Relaxed point defects in Cu2NiO4 (C2/c)

Each is one defect in a periodic cell, named by the atoms that it adds and removes. Nearby atoms may have rearranged, and its site needn't be the most stable one. Unless it was free, the lattice is the bulk crystal's, which may come from another functional.

One O vacancy (Cu32Ni16O63), relaxed in r2SCAN+U:
111
Lattice="7.2359 0 -7.7044 10.9618 -9.6015 -3.8573 -22.0315 9.6015 0.0153" pbc="T T T"
Cu 1.623 -2.385 -11.518
Ni 10.12 -5.603 -10.555
Ni -1.062 -0.78 -10.576
O 11.981 -6.362 -10.137
O 0.854 -1.536 -10.124
Cu 16.382 -9.553 -9.709
Cu 5.383 -4.769 -9.63
Cu 3.536 -2.407 -9.63
Cu -7.468 2.398 -9.595
Cu -9.237 4.791 -9.576
O -4.853 1.674 -9.265
O 6.223 -3.232 -9.098
O 6.756 -5.603 -8.752
O 3.103 -0.792 -8.806
O -4.262 -0.742 -8.794
Ni 8.151 -4.041 -8.681
Ni -2.862 0.792 -8.676
O -7.854 3.973 -8.732
O 9.528 -5.606 -8.578
O 5.85 -0.784 -8.585
O -1.517 -0.791 -8.547
O 13.757 -8.086 -8.251
O 10.101 -3.253 -8.213
O 2.777 -3.236 -8.217
O -0.96 1.579 -8.206
Cu 3.588 -4.786 -7.686
Cu -1.945 -2.398 -7.685
Cu 5.423 -2.382 -7.709
Cu -0.11 0.024 -7.712
Cu -5.502 2.391 -7.671
Cu -11.112 4.802 -7.682
O -3.668 3.187 -7.392
O 0.745 -1.525 -7.237
O -10.274 3.255 -7.202
O -13.985 8.046 -7.176
O 1.305 0.818 -6.876
O 4.99 -3.979 -6.834
Ni -4.761 -0.766 -6.764
Ni 2.657 -0.78 -6.773
O -6.118 0.739 -6.824
Ni -8.265 4.053 -6.751
O -9.732 5.607 -6.806
Ni 6.348 -5.566 -6.721
O 4.011 0.816 -6.689
O 7.72 -3.992 -6.611
O -3.367 0.801 -6.64
O -6.971 5.639 -6.63
O 8.313 -6.36 -6.306
O -2.752 -1.548 -6.268
O 4.624 -1.531 -6.314
O -6.385 3.312 -6.347
Cu 10.98 -7.195 -5.84
Cu 1.742 -4.799 -5.754
Cu -0.037 -2.341 -5.827
Cu -1.939 0.043 -5.795
Cu -3.866 2.39 -5.767
Cu -14.766 7.225 -5.758
Cu -12.918 4.792 -5.74
O -8.424 1.541 -5.277
O -1.157 1.615 -5.327
O 2.601 -3.277 -5.24
O -12.112 6.34 -5.204
O -0.506 -0.728 -4.976
O 3.161 -5.607 -4.883
Ni -2.85 -3.036 -4.876
O -7.877 -0.825 -4.91
O -11.5 3.971 -4.927
Ni 4.559 -4.019 -4.794
Ni -6.535 0.753 -4.82
Ni 0.903 0.792 -4.849
Ni -10.175 5.559 -4.755
O 5.944 -5.574 -4.689
O -5.157 -0.791 -4.69
O 2.197 -0.843 -4.747
O -8.753 4.006 -4.71
O -0.929 -3.162 -4.482
O 10.184 -8.027 -4.403
O 6.504 -3.212 -4.353
O -4.523 1.551 -4.312
Cu 5.5 -7.186 -3.867
Cu -0.179 -4.664 -3.866
Cu 3.599 -0.053 -3.873
Cu -3.732 -0.01 -3.863
Cu -9.169 2.394 -3.868
Cu -1.899 2.404 -3.876
Cu 1.802 -2.45 -3.849
Cu -14.69 4.848 -3.789
O -2.93 -1.602 -3.393
O -13.902 3.267 -3.286
O -6.575 3.265 -3.284
O -17.631 7.995 -3.336
Ni -11.928 3.094 -3.07
O 1.404 -4.089 -2.99
O -9.647 0.794 -3.008
O -2.31 0.779 -3.029
Ni -0.901 -0.768 -2.922
O -13.355 5.686 -2.919
O 4.137 -4.012 -2.751
O -6.952 0.818 -2.771
O 0.437 0.803 -2.827
O -10.562 5.65 -2.759
O 0.993 -1.571 -2.475
O -9.999 3.233 -2.48
Cu 1.818 -0.015 -1.951
Cu 3.644 -2.422 -1.92
Cu -5.545 0.017 -1.933
Cu -7.376 2.414 -1.894
O -4.712 1.571 -1.43
O -15.762 6.393 -1.355
Ni -2.803 0.771 -1.015
Cu -22.009 9.598 0.001
